Relaxed structures: HfNi4Si2

In HfNi4Si2, one Si atom in 8 was replaced by Ga or Sn. All runs used one cell of 28 atoms, in which the atoms and the lattice relaxed.

HfNi4Si2 (P42/mnm), relaxed in r2SCAN (our DFT code):
{"group": "P4_2/mnm", "cell": {"a": 6.889, "c": 3.637}, "sites": [["Hf", "2a", 0, 0, 0], ["Ni", "8i", 0.0883, 0.3409, 0.5], ["Si", "4f", 0.2193, 0.7807, 0.5]]}

HfNi4Si2 (P42/mnm), relaxed in PBEsol (our DFT code):
{"group": "P4_2/mnm", "cell": {"a": 6.863, "c": 3.635}, "sites": [["Hf", "2a", 0, 0, 0], ["Ni", "8i", 0.0891, 0.3419, 0.5], ["Si", "4f", 0.2188, 0.7812, 0.5]]}

HfNi4Si2 (P42/mnm), relaxed in GAM (VASP):
{"group": "P4_2/mnm", "cell": {"a": 6.806, "c": 3.68}, "sites": [["Hf", "2a", 0, 0, 0], ["Ni", "8i", 0.0939, 0.3464, 0.5], ["Si", "4f", 0.2173, 0.7827, 0.5]]}

HfNi4Si2 (P42/mnm), relaxed in HSE06 (our DFT code):
{"group": "P4_2/mnm", "cell": {"a": 7.025, "c": 3.516}, "sites": [["Hf", "2a", 0, 0, 0], ["Ni", "8i", 0.0825, 0.3337, 0.5], ["Si", "4f", 0.2224, 0.7776, 0.5]]}

Ga substituting for Si in HfNi4Si2 (P42/mnm), 1 in 8, relaxed in r2SCAN (our DFT code):
{"group": "Imm2", "cell": {"a": 7.306, "b": 9.768, "c": 9.749}, "sites": [["Ga", "2a", 0, 0, 0.2852], ["Hf", "2a", 0, 0, 0.9988], ["Hf", "2b", 0, 0.5, 0.5015], ["Hf", "4c", 0.2436, 0.5, 0.0031], ["Ni", "4d", 0, 0.2123, 0.6241], ["Ni", "4d", 0, 0.2238, 0.3726], ["Ni", "4d", 0, 0.2842, 0.8741], ["Ni", "4d", 0, 0.2849, 0.1266], ["Ni", "8e", 0.2441, 0.3718, 0.7134], ["Ni", "8e", 0.248, 0.1257, 0.7849], ["Si", "2a", 0, 0, 0.7174], ["Si", "2b", 0, 0.5, 0.222], ["Si", "2b", 0, 0.5, 0.7824], ["Si", "8e", 0.2495, 0.2194, 0.9997]]}

Ga substituting for Si in HfNi4Si2 (P42/mnm), 1 in 8, relaxed in PBEsol (our DFT code):
{"group": "Imm2", "cell": {"a": 7.305, "b": 9.729, "c": 9.708}, "sites": [["Ga", "2a", 0, 0, 0.714], ["Hf", "2a", 0, 0, 0.0009], ["Hf", "2b", 0, 0.5, 0.4985], ["Hf", "4c", 0.2436, 0.5, 0.9972], ["Ni", "4d", 0, 0.2133, 0.3757], ["Ni", "4d", 0, 0.2246, 0.6275], ["Ni", "4d", 0, 0.2833, 0.1262], ["Ni", "4d", 0, 0.2843, 0.8734], ["Ni", "8e", 0.2445, 0.3718, 0.2856], ["Ni", "8e", 0.2481, 0.1258, 0.2161], ["Si", "2a", 0, 0, 0.283], ["Si", "2b", 0, 0.5, 0.2172], ["Si", "2b", 0, 0.5, 0.7784], ["Si", "8e", 0.2495, 0.219, 0.0004]]}

Ga substituting for Si in HfNi4Si2 (P42/mnm), 1 in 8, relaxed in GAM (VASP):
{"group": "Imm2", "cell": {"a": 7.424, "b": 9.653, "c": 9.643}, "sites": [["Ga", "2a", 0, 0, 0.711], ["Hf", "2a", 0, 0, 0.0032], ["Hf", "2b", 0, 0.5, 0.4966], ["Hf", "4c", 0.2389, 0.5, 0.9955], ["Ni", "4d", 0, 0.2173, 0.3771], ["Ni", "4d", 0, 0.2315, 0.6282], ["Ni", "4d", 0, 0.2778, 0.1268], ["Ni", "4d", 0, 0.2809, 0.8745], ["Ni", "8e", 0.2434, 0.3714, 0.2804], ["Ni", "8e", 0.2473, 0.1254, 0.221], ["Si", "2a", 0, 0, 0.2859], ["Si", "2b", 0, 0.5, 0.2147], ["Si", "2b", 0, 0.5, 0.7763], ["Si", "8e", 0.2491, 0.2174, 0.0007]]}

Ga substituting for Si in HfNi4Si2 (P42/mnm), 1 in 8, relaxed in HSE06 (our DFT code):
{"group": "Imm2", "cell": {"a": 7.052, "b": 9.979, "c": 9.951}, "sites": [["Ga", "2a", 0, 0, 0.2823], ["Hf", "2a", 0, 0, 0.9995], ["Hf", "2b", 0, 0.5, 0.5011], ["Hf", "4c", 0.2458, 0.5, 0.0045], ["Ni", "4d", 0, 0.2045, 0.6226], ["Ni", "4d", 0, 0.2181, 0.3733], ["Ni", "4d", 0, 0.2908, 0.1263], ["Ni", "4d", 0, 0.291, 0.8753], ["Ni", "8e", 0.2418, 0.3725, 0.7056], ["Ni", "8e", 0.248, 0.1247, 0.7914], ["Si", "2a", 0, 0, 0.7221], ["Si", "2b", 0, 0.5, 0.2242], ["Si", "2b", 0, 0.5, 0.7805], ["Si", "8e", 0.2493, 0.2225, 0.9995]]}

Sn substituting for Si in HfNi4Si2 (P42/mnm), 1 in 8, relaxed in r2SCAN (our DFT code):
{"group": "Imm2", "cell": {"a": 7.393, "b": 9.789, "c": 9.82}, "sites": [["Hf", "2a", 0, 0, 0.9902], ["Hf", "2b", 0, 0.5, 0.5068], ["Hf", "4c", 0.2348, 0.5, 0.0111], ["Ni", "4d", 0, 0.2112, 0.6215], ["Ni", "4d", 0, 0.2389, 0.3727], ["Ni", "4d", 0, 0.2827, 0.8748], ["Ni", "4d", 0, 0.2851, 0.127], ["Ni", "8e", 0.2336, 0.3691, 0.7105], ["Ni", "8e", 0.2446, 0.125, 0.7836], ["Si", "2a", 0, 0, 0.7137], ["Si", "2b", 0, 0.5, 0.2283], ["Si", "2b", 0, 0.5, 0.7874], ["Si", "8e", 0.248, 0.2198, 0.9988], ["Sn", "2a", 0, 0, 0.2878]]}

Sn substituting for Si in HfNi4Si2 (P42/mnm), 1 in 8, relaxed in PBEsol (our DFT code):
{"group": "Imm2", "cell": {"a": 7.391, "b": 9.75, "c": 9.774}, "sites": [["Hf", "2a", 0, 0, 0.991], ["Hf", "2b", 0, 0.5, 0.5073], ["Hf", "4c", 0.2344, 0.5, 0.0108], ["Ni", "4d", 0, 0.212, 0.6215], ["Ni", "4d", 0, 0.2397, 0.3723], ["Ni", "4d", 0, 0.2815, 0.8743], ["Ni", "4d", 0, 0.2848, 0.1267], ["Ni", "8e", 0.2344, 0.3692, 0.7116], ["Ni", "8e", 0.2446, 0.1252, 0.7825], ["Si", "2a", 0, 0, 0.7134], ["Si", "2b", 0, 0.5, 0.2286], ["Si", "2b", 0, 0.5, 0.788], ["Si", "8e", 0.248, 0.2193, 0.9987], ["Sn", "2a", 0, 0, 0.2894]]}

Sn substituting for Si in HfNi4Si2 (P42/mnm), 1 in 8, relaxed in GAM (VASP):
{"group": "Imm2", "cell": {"a": 7.511, "b": 9.674, "c": 9.695}, "sites": [["Hf", "2a", 0, 0, 0.9919], ["Hf", "2b", 0, 0.5, 0.5084], ["Hf", "4c", 0.2287, 0.5, 0.0101], ["Ni", "4d", 0, 0.2146, 0.6191], ["Ni", "4d", 0, 0.2454, 0.3709], ["Ni", "4d", 0, 0.2765, 0.8733], ["Ni", "4d", 0, 0.2808, 0.1255], ["Ni", "8e", 0.2356, 0.3691, 0.7179], ["Ni", "8e", 0.2443, 0.1248, 0.7779], ["Si", "2a", 0, 0, 0.7113], ["Si", "2b", 0, 0.5, 0.2304], ["Si", "2b", 0, 0.5, 0.7889], ["Si", "8e", 0.248, 0.2176, 0.9982], ["Sn", "2a", 0, 0, 0.2953]]}

Sn substituting for Si in HfNi4Si2 (P42/mnm), 1 in 8, relaxed in HSE06 (our DFT code):
{"group": "Imm2", "cell": {"a": 7.147, "b": 9.985, "c": 10.015}, "sites": [["Hf", "2a", 0, 0, 0.9898], ["Hf", "2b", 0, 0.5, 0.5053], ["Hf", "4c", 0.2398, 0.5, 0.0128], ["Ni", "4d", 0, 0.2031, 0.6197], ["Ni", "4d", 0, 0.2314, 0.3732], ["Ni", "4d", 0, 0.2901, 0.1274], ["Ni", "4d", 0, 0.2902, 0.8772], ["Ni", "8e", 0.2288, 0.3692, 0.7032], ["Ni", "8e", 0.2447, 0.1243, 0.79], ["Si", "2a", 0, 0, 0.7186], ["Si", "2b", 0, 0.5, 0.2295], ["Si", "2b", 0, 0.5, 0.7864], ["Si", "8e", 0.2478, 0.2227, 0.9988], ["Sn", "2a", 0, 0, 0.2818]]}
